Relaxed crystal structures

Ti2MnBe (Fm-3m), relaxed in r2SCAN:
{"group": "Fm-3m", "cell": {"a": 5.913}, "sites": [["Ti", "8c", 0.25, 0.25, 0.25], ["Mn", "4a", 0, 0, 0], ["Be", "4b", 0.5, 0.5, 0.5]]}

Ti2RuOs (Fm-3m), relaxed in r2SCAN:
{"group": "Fm-3m", "cell": {"a": 6.148}, "sites": [["Ti", "8c", 0.25, 0.25, 0.25], ["Ru", "4a", 0, 0, 0], ["Os", "4b", 0.5, 0.5, 0.5]]}

Ti2ReIr (Fm-3m), relaxed in r2SCAN:
{"group": "Fm-3m", "cell": {"a": 6.187}, "sites": [["Ti", "8c", 0.25, 0.25, 0.25], ["Re", "4a", 0, 0, 0], ["Ir", "4b", 0.5, 0.5, 0.5]]}

HfTiOs2 (Fm-3m), relaxed in r2SCAN:
{"group": "Fm-3m", "cell": {"a": 6.334}, "sites": [["Os", "8c", 0.25, 0.25, 0.25], ["Ti", "4a", 0, 0, 0], ["Hf", "4b", 0.5, 0.5, 0.5]]}

Ti2FeOs (Fm-3m), relaxed in r2SCAN:
{"group": "Fm-3m", "cell": {"a": 6.041}, "sites": [["Ti", "8c", 0.25, 0.25, 0.25], ["Fe", "4a", 0, 0, 0], ["Os", "4b", 0.5, 0.5, 0.5]]}

Ti2TcIr (Fm-3m), relaxed in PBEsol:
{"group": "Fm-3m", "cell": {"a": 6.131}, "sites": [["Ti", "8c", 0.25, 0.25, 0.25], ["Tc", "4a", 0, 0, 0], ["Ir", "4b", 0.5, 0.5, 0.5]]}

Ti2FeRu (Fm-3m), relaxed in PBEsol:
{"group": "Fm-3m", "cell": {"a": 5.974}, "sites": [["Ti", "8c", 0.25, 0.25, 0.25], ["Fe", "4a", 0, 0, 0], ["Ru", "4b", 0.5, 0.5, 0.5]]}

Ti2TcRh (Fm-3m), relaxed in PBEsol:
{"group": "Fm-3m", "cell": {"a": 6.121}, "sites": [["Ti", "8c", 0.25, 0.25, 0.25], ["Tc", "4a", 0, 0, 0], ["Rh", "4b", 0.5, 0.5, 0.5]]}

HfTiRu2 (Fm-3m), relaxed in r2SCAN:
{"group": "Fm-3m", "cell": {"a": 6.305}, "sites": [["Ru", "8c", 0.25, 0.25, 0.25], ["Ti", "4a", 0, 0, 0], ["Hf", "4b", 0.5, 0.5, 0.5]]}

TiWTc2 (I4/mmm), relaxed in r2SCAN:
{"group": "I4/mmm", "cell": {"a": 4.385, "c": 12.408}, "sites": [["Ti", "4e", 0, 0, 0.1233], ["W", "4e", 0, 0, 0.3737], ["Tc", "4c", 0, 0.5, 0], ["Tc", "4d", 0, 0.5, 0.25]]}

TiWTc2 (F-43m), relaxed in r2SCAN:
{"group": "F-43m", "cell": {"a": 6.202}, "sites": [["Ti", "4a", 0, 0, 0], ["Tc", "4b", 0.5, 0.5, 0.5], ["Tc", "4c", 0.25, 0.25, 0.25], ["W", "4d", 0.75, 0.75, 0.75]]}
